Relaxed surfaces of ZnPdO3 (P-31c)

Miller indices refer to the conventional cell with roughly a = 5.1 Å, c = 9.2 Å. A slab's termination, or an adsorbate's site, needn't be the most stable one. Unless it was free, the lattice is the bulk crystal's, which may come from another functional.

A (0001) slab (24 O, 8 Pd and 8 Zn atoms), relaxed in r2SCAN+rVV10:
40
Lattice="5.1351 0 0 -2.5676 4.4472 0 0 0 31.6852" pbc="T T F"
Zn 2.568 1.482 7.703
O 0.694 1.444 7.776
O -1.664 3.124 7.776
O 0.97 4.326 7.776
Pd 0 2.965 8.841
Pd 0 0 8.952
O -0.755 1.548 10.02
O 1.604 3.019 10.02
O -0.849 4.327 10.02
Zn 2.568 1.482 10.78
Zn 0 2.965 11.681
O 3.461 0.123 12.399
O 0.944 1.388 12.399
O 3.298 2.936 12.399
Pd 0 0 13.531
Pd 2.568 1.482 13.539
O 1.665 0.132 14.67
O 4.188 1.376 14.67
O 1.85 2.939 14.67
Zn 0 2.965 15.294
Zn 2.568 1.482 16.391
O 0.718 1.508 17.015
O -1.62 3.071 17.015
O 0.902 4.315 17.015
Pd 0 2.965 18.146
Pd 0 0 18.155
O -0.73 1.511 19.286
O 1.624 3.059 19.286
O -0.894 4.324 19.286
Zn 2.568 1.482 20.004
Zn 0 2.965 20.905
O 3.417 0.12 21.665
O 0.963 1.428 21.665
O 3.323 2.899 21.665
Pd 0 0 22.733
Pd 2.568 1.482 22.845
O 1.598 0.121 23.909
O 4.232 1.323 23.909
O 1.874 3.003 23.909
Zn 0 2.965 23.983
